Relaxed crystal structures

Ca2Pt7HgP3 (I-4m2), relaxed in r2SCAN:
{"group": "I-4m2", "cell": {"a": 4.059, "c": 27.141}, "sites": [["Ca", "4e", 0, 0, 0.333], ["Pt", "2a", 0, 0, 0], ["Pt", "4e", 0, 0, 0.2085], ["Pt", "4f", 0, 0.5, 0.0777], ["Pt", "4f", 0, 0.5, 0.579], ["Hg", "2b", 0, 0, 0.5], ["P", "2c", 0, 0.5, 0.25], ["P", "4e", 0, 0, 0.1245]]}

Ca2ScPt7As3 (I-4m2), relaxed in r2SCAN:
{"group": "I-4m2", "cell": {"a": 4.094, "c": 28.344}, "sites": [["Ca", "4e", 0, 0, 0.1658], ["Sc", "2a", 0, 0, 0], ["Pt", "2b", 0, 0, 0.5], ["Pt", "4e", 0, 0, 0.2957], ["Pt", "4f", 0, 0.5, 0.0684], ["Pt", "4f", 0, 0.5, 0.5699], ["As", "2c", 0, 0.5, 0.25], ["As", "4e", 0, 0, 0.3796]]}

Ca2Pt7GaP3 (I-4m2), relaxed in r2SCAN:
{"group": "I-4m2", "cell": {"a": 4.009, "c": 27.098}, "sites": [["Ca", "4e", 0, 0, 0.3335], ["Pt", "2a", 0, 0, 0], ["Pt", "4e", 0, 0, 0.2065], ["Pt", "4f", 0, 0.5, 0.0724], ["Pt", "4f", 0, 0.5, 0.5745], ["Ga", "2b", 0, 0, 0.5], ["P", "2c", 0, 0.5, 0.25], ["P", "4e", 0, 0, 0.1224]]}

Ca2Pt7InAs3 (I-4m2), relaxed in r2SCAN:
{"group": "I-4m2", "cell": {"a": 4.102, "c": 28.428}, "sites": [["Ca", "4e", 0, 0, 0.3341], ["Pt", "2a", 0, 0, 0], ["Pt", "4e", 0, 0, 0.2044], ["Pt", "4f", 0, 0.5, 0.0701], ["Pt", "4f", 0, 0.5, 0.572], ["In", "2b", 0, 0, 0.5], ["As", "2c", 0, 0.5, 0.25], ["As", "4e", 0, 0, 0.121]]}
